Relaxed surfaces of HfTa2ReOsB2 (Amm2)

Miller indices refer to the conventional cell with roughly a = 3.3 Å, b = 3.2 Å, c = 18.1 Å. A slab's termination, or an adsorbate's site, needn't be the most stable one. Unless it was free, the lattice is the bulk crystal's, which may come from another functional.

A (001) slab (4 B, 2 Hf, 2 Os, 2 Re and 4 Ta atoms), relaxed in r2SCAN with the first 5 atoms held:
14
Lattice="3.1626 0 0 0 3.2677 0 0 0 31.4796" pbc="T T F"
B 0 1.634 12.501
Ta 1.581 0 13.282
Os 0 1.634 14.912
Hf 1.581 0 16.568
Re 0 1.634 18.191
Hf 0 0 7.539
Re 1.581 1.634 9.073
Ta 0 0 10.727
B 1.581 1.634 11.53
Ta 1.581 0 19.789
B 0 1.634 20.593
B 1.581 1.634 21.548
Ta 0 0 22.427
Os 1.581 1.634 23.756

A (111) slab (10 B, 5 Hf, 5 Os, 5 Re and 10 Ta atoms), relaxed in r2SCAN with the first 11 atoms held:
35
Lattice="4.5475 0 0 1.0997 9.1388 0 0 0 25.0269" pbc="T T F"
Ta 4.547 3.198 10.661
B 2.274 4.004 10.762
B 1.174 4.821 12.01
Ta 3.448 5.596 12.107
Os 1.174 7.213 12.31
Hf 3.448 8.856 12.515
Re 4.622 1.328 12.717
Ta 2.348 2.916 12.916
B 4.622 3.721 13.017
B 3.522 4.538 14.265
Ta 1.248 5.313 14.362
B 1.105 5.454 7.565
Hf 2.271 0.277 7.835
Ta 3.343 6.212 7.766
Os 1.069 7.702 7.953
B 4.538 4.206 8.075
Re 4.556 1.952 8.285
Ta 2.253 3.511 8.445
B 3.36 5.126 9.808
Ta 1.095 5.902 9.89
Os 3.381 7.503 10.074
Hf 0.023 0.009 10.211
Re 2.292 1.603 10.448
Os 3.511 6.948 14.552
Hf 1.229 8.537 14.812
Re 2.409 1.033 14.988
Ta 4.687 2.605 15.131
B 2.417 3.433 15.245
Ta 3.572 5.041 16.584
Os 1.248 6.605 16.65
B 1.293 4.3 16.783
Re 0.175 0.83 17.172
Hf 3.532 8.209 17.185
Ta 2.463 2.315 17.281
B 4.698 3.113 17.441

A (110) slab (20 B, 10 Hf, 10 Os, 10 Re and 20 Ta atoms), relaxed in r2SCAN:
70
Lattice="4.5475 0 0 0 18.1357 0 0 0 25.2264" pbc="T T F"
Hf 0.077 18.096 7.349
Re 2.348 1.669 7.599
B 2.366 3.955 7.562
B 2.373 14.176 7.551
Ta 0.063 3.168 7.671
Ta 0.071 14.935 7.689
Os 2.338 16.445 7.691
B 1.282 12.935 8.075
B 1.257 5.146 8.19
Hf 3.541 9.025 8.443
Ta 3.519 5.755 8.632
Ta 3.536 12.358 8.625
Os 1.267 7.326 8.749
Re 1.275 10.772 8.653
Re 0.089 1.602 9.8
Ta 2.355 3.184 9.83
B 0.064 3.988 9.845
Ta 2.342 14.889 9.828
Os 0.083 16.504 9.835
Hf 2.37 18.12 9.778
B 0.055 14.13 9.86
Ta 1.265 5.8 10.849
Hf 1.288 9.06 10.8
Re 3.558 10.683 10.845
Ta 1.269 12.269 10.829
B 3.527 4.996 10.878
Os 3.552 7.429 10.867
B 3.523 13.114 10.881
Re 2.414 1.624 12.091
Ta 0.134 3.211 12.094
B 2.419 4.032 12.08
B 2.412 14.068 12.076
Ta 0.134 14.866 12.092
Os 2.412 16.481 12.097
Hf 0.138 18.129 12.122
Ta 3.611 5.798 13.134
Os 1.333 7.414 13.129
Hf 3.607 9.061 13.105
Re 1.331 10.692 13.135
Ta 3.611 12.279 13.133
B 1.326 13.099 13.146
B 1.333 5 13.15
B 0.222 4.046 14.345
B 0.218 14.064 14.348
Re 0.187 1.615 14.382
Ta 2.476 3.201 14.397
Ta 2.48 14.868 14.377
Os 0.193 16.497 14.36
Hf 2.457 18.128 14.427
B 3.69 5.062 15.366
Ta 1.403 5.821 15.398
Os 3.662 7.437 15.391
Hf 1.375 9.052 15.448
Re 3.656 10.67 15.427
Ta 1.39 12.252 15.396
B 3.681 13.056 15.381
Os 2.478 16.394 16.477
Re 2.47 1.705 16.573
Ta 0.209 3.29 16.602
Ta 0.226 14.823 16.595
Hf 0.204 18.093 16.783
B 2.488 14.214 17.037
B 2.463 3.867 17.151
Ta 3.674 5.867 17.537
Os 1.407 7.377 17.535
Re 1.397 10.737 17.627
Ta 3.682 12.236 17.555
B 1.372 5.109 17.676
B 1.379 13.022 17.664
Hf 3.668 9.028 17.877

A (106) slab (10 B, 5 Hf, 5 Os, 5 Re and 10 Ta atoms), relaxed in r2SCAN with the first 7 atoms held:
35
Lattice="3.1626 0 0 -1.5813 13.3539 0 0 0 24.5846" pbc="T T F"
B 0 7.016 11.938
Ta 0 4.63 12.111
Os 1.581 2.324 12.198
Hf 0 0 12.304
Re 0 11.052 12.386
Ta 1.581 8.766 12.451
B 1.581 6.36 12.647
B 0 2.287 7.5
B 1.581 1.671 7.606
Hf 1.581 8.658 7.765
Os 0 10.993 7.949
Ta 1.581 13.267 7.854
Ta 1.581 4.042 8.045
Re 0 6.308 8.04
B 0 4.634 9.72
Ta 0 2.228 9.883
Os 0 13.324 10.03
Hf 1.581 10.958 10.069
Ta 1.581 6.395 10.187
Re 0 8.642 10.155
B 1.581 3.95 10.404
B 0 9.427 14.174
Os 1.581 4.736 14.446
Ta 0 7.01 14.36
Hf 0 2.431 14.507
Re 1.581 0.079 14.622
Ta 1.581 11.159 14.636
B 1.581 8.766 14.844
Os 1.581 7.035 16.469
Ta 0 9.332 16.535
B 0 11.734 16.65
Re 1.581 2.387 16.737
Ta 0 0.222 16.775
Hf 0 4.75 16.838
B 1.581 11.065 17.004

A (113) slab (10 B, 5 Hf, 5 Os, 5 Re and 10 Ta atoms), relaxed in r2SCAN with the first 13 atoms held:
35
Lattice="4.5475 0 0 -1.2484 9.6874 0 0 0 25.0532" pbc="T T F"
Ta 3.448 5.012 10.598
Ta 2.348 2.217 10.761
B 0.074 2.977 11.047
Os 1.174 6.538 11.172
Hf 3.448 8.088 11.754
Re 1.174 9.608 12.326
B 3.522 3.482 12.45
Ta 1.248 4.213 12.725
Ta 0.149 1.418 12.889
B 2.422 2.178 13.174
Os 3.522 5.738 13.299
Hf 1.248 7.289 13.882
Re -1.025 8.808 14.453
Hf 0.088 0.052 7.576
Re 2.37 1.613 8.191
B 3.457 5.191 8.265
B 2.351 3.859 8.44
Ta 1.146 5.846 8.618
Ta 0.064 3.083 8.684
Os 3.415 7.368 9.095
Hf 1.142 8.858 9.496
Re 0.102 0.727 10.189
B 1.164 4.308 10.38
B 1.324 2.678 14.575
Ta 3.592 3.444 14.915
Ta 2.498 0.616 14.966
B 0.229 1.372 15.251
Os 1.3 4.989 15.416
Hf 3.546 6.467 16.128
Re 1.269 8.061 16.541
Ta 1.371 2.634 16.902
B 3.635 1.806 16.985
Ta -0.971 9.521 16.984
B 2.489 0.536 17.325
Os 3.639 3.941 17.341

A (017) slab (12 B, 6 Hf, 6 Os, 6 Re and 12 Ta atoms), relaxed in r2SCAN with the first 14 atoms held:
42
Lattice="3.2677 0 0 0 14.309 0 0 0 26.0477" pbc="T T F"
Ta 0 7.334 11.508
Os 1.634 9.59 11.767
B 1.634 5.616 11.906
Hf 0 11.863 12.046
B 1.634 3.78 12.161
Re 1.634 14.115 12.3
Ta 0 2.043 12.535
Ta 0 4.887 13.512
Os 1.634 7.143 13.771
B 1.634 3.169 13.91
Hf 0 9.416 14.05
B 1.634 1.334 14.165
Re 1.634 11.668 14.304
Ta 0 13.905 14.539
Ta 0 12.196 7.649
Os 1.634 0.063 7.917
Hf 0 2.438 7.88
B 1.634 10.519 7.972
B 1.634 8.693 8.244
Re 1.634 4.71 8.336
Ta 0 6.959 8.559
Ta 0 9.774 9.451
Os 1.634 12.032 9.811
B 1.634 8.073 9.933
Hf 0 0.039 10.02
B 1.634 6.238 10.136
Re 1.634 2.299 10.268
Ta 0 4.485 10.481
Ta 0 2.445 15.56
Os 1.634 4.674 15.803
B 1.634 0.694 15.92
Hf 0 6.906 16.073
B 1.634 13.201 16.147
Re 1.634 9.19 16.289
Ta 0 11.473 16.586
Ta 0 14.303 17.525
Os 1.634 2.288 17.647
B 1.634 12.569 17.843
B 1.634 10.755 18.068
Hf 0 4.499 18.203
Re 1.634 6.844 18.265
Ta 0 9.016 18.421

A (015) slab (20 B, 10 Hf, 10 Os, 10 Re and 20 Ta atoms), relaxed in r2SCAN with the first 24 atoms held:
70
Lattice="6.5354 0 0 0 12.0307 0 0 0 26.9186" pbc="T T F"
B 1.634 5.848 11.71
B 4.902 5.848 11.71
B 1.634 4.081 12.267
B 4.902 4.081 12.267
Ta 0 2.429 12.926
Ta 3.268 2.429 12.926
Re 1.634 0.184 13.066
Re 4.902 0.184 13.066
Hf 0 9.952 13.191
Hf 3.268 9.952 13.191
Os 1.634 7.665 13.295
Os 4.902 7.665 13.295
Ta 0 5.397 13.415
Ta 3.268 5.397 13.415
B 1.634 3.769 14.094
B 4.902 3.769 14.094
B 1.634 2.002 14.651
B 4.902 2.002 14.651
Ta 0 0.351 15.309
Ta 3.268 0.351 15.309
Re 1.634 10.137 15.45
Re 4.902 10.137 15.45
Hf 0 7.874 15.575
Hf 3.268 7.874 15.575
B 4.902 8.224 7.688
Ta 3.33 6.589 8.23
Ta 6.474 6.589 8.23
Hf 0.004 2.072 8.252
Hf 3.264 2.072 8.252
Re 1.634 4.417 8.347
Re 4.902 4.425 8.377
Ta 3.323 9.624 8.686
Ta 6.48 9.624 8.686
Os 1.634 11.846 8.671
Os 4.902 11.837 8.691
B 1.634 7.964 9.293
B 4.902 7.953 9.412
B 1.634 6.191 9.854
B 4.902 6.16 9.91
Ta 0.018 4.496 10.515
Ta 3.249 4.496 10.515
Re 4.902 2.306 10.649
Re 1.634 2.304 10.651
Hf 0.007 0.031 10.768
Hf 3.261 0.031 10.768
Os 1.634 9.723 10.916
Os 4.902 9.729 10.942
Ta 0.021 7.48 11.045
Ta 3.247 7.48 11.045
Os 1.634 5.597 15.713
Os 4.902 5.589 15.688
Ta 0.002 3.348 15.828
Ta 3.266 3.348 15.828
B 1.634 1.659 16.495
B 4.902 1.692 16.452
B 4.902 12.003 16.946
B 1.634 11.928 17.036
Re 4.902 7.968 17.731
Ta 3.372 10.302 17.691
Ta 6.431 10.302 17.691
Os 1.634 3.526 17.905
Os 4.902 3.517 17.918
Re 1.634 8.132 17.937
Hf 0.001 5.773 18.121
Hf 3.267 5.773 18.121
Ta 3.291 1.261 18.174
Ta 6.512 1.261 18.174
B 4.902 11.738 18.661
B 1.634 11.543 18.772
B 1.634 9.865 19.049

A (104) slab (8 B, 4 Hf, 4 Os, 4 Re and 8 Ta atoms), relaxed in r2SCAN with the first 10 atoms held:
28
Lattice="3.1626 0 0 -1.5813 11.1775 0 0 0 25.2274" pbc="T T F"
Ta 0 6.487 10.881
B 0 8.859 11.185
B 1.581 8.076 11.749
Ta 1.581 10.473 12.035
Re 1.581 1.549 12.426
Hf 0 3.821 12.802
Os 1.581 6.12 13.159
Ta 0 8.397 13.532
B 0 10.77 13.836
B 1.581 9.986 14.4
Hf 0 0.308 7.544
Os 1.581 2.394 8.066
Ta 0 4.581 8.377
B 0 6.975 8.566
B 1.581 6.306 8.725
Ta 1.581 8.591 9.403
Re 0 10.827 9.727
Hf 0 1.936 10.178
Os 1.581 4.275 10.544
Ta 0 1.211 14.648
Re 1.581 3.418 15.078
Hf 0 5.777 15.521
Os 1.581 8.067 15.66
Ta 0 10.222 16.163
B 1.581 1.366 16.649
B 0 0.637 16.932
Ta 0 3.122 17.263
Re 1.581 5.064 17.613

A (115) slab (12 B, 6 Hf, 6 Os, 6 Re and 12 Ta atoms), relaxed in r2SCAN with the first 16 atoms held:
42
Lattice="4.5475 0 0 0.9511 10.7006 0 0 0 26.7392" pbc="T T F"
Re 4.473 2.582 11.352
Os 3.225 9.297 11.536
Ta 2.199 3.938 12.201
B 1.025 6.048 12.182
Hf 0 0 12.415
B 4.473 4.626 12.632
Ta 3.299 6.71 12.597
Re 2.274 1.376 13.277
Os 1.025 8.091 13.462
Ta 4.547 2.731 14.127
B 3.373 4.841 14.108
Hf 3.299 9.494 14.341
Ta 1.1 5.503 14.522
B 2.274 3.419 14.558
Re 0.074 0.169 15.203
Os 3.373 6.884 15.388
Re 4.384 5.106 7.728
Ta 2.072 6.394 8.466
B 0.938 8.518 8.465
Hf 4.459 2.35 8.551
B 4.347 7.161 8.576
Ta 3.155 9.133 8.902
Re 2.152 3.833 9.401
Os 5.447 10.501 9.676
Ta 4.401 5.165 10.235
Hf 2.216 1.214 10.338
B 3.227 7.277 10.307
B 2.125 5.847 10.721
Ta 0.94 7.916 10.735
Ta 2.352 1.535 15.99
B 1.179 3.61 16.015
B 4.63 2.203 16.438
Hf 1.067 8.283 16.413
Ta 3.442 4.294 16.478
Re 3.337 9.698 17.132
Os 1.141 5.705 17.266
Ta 0.142 0.348 17.852
B 3.499 2.304 18.216
Hf 3.37 7.083 18.214
B 2.36 0.985 18.289
Ta 1.233 3.123 18.281
Os 3.503 4.412 18.915
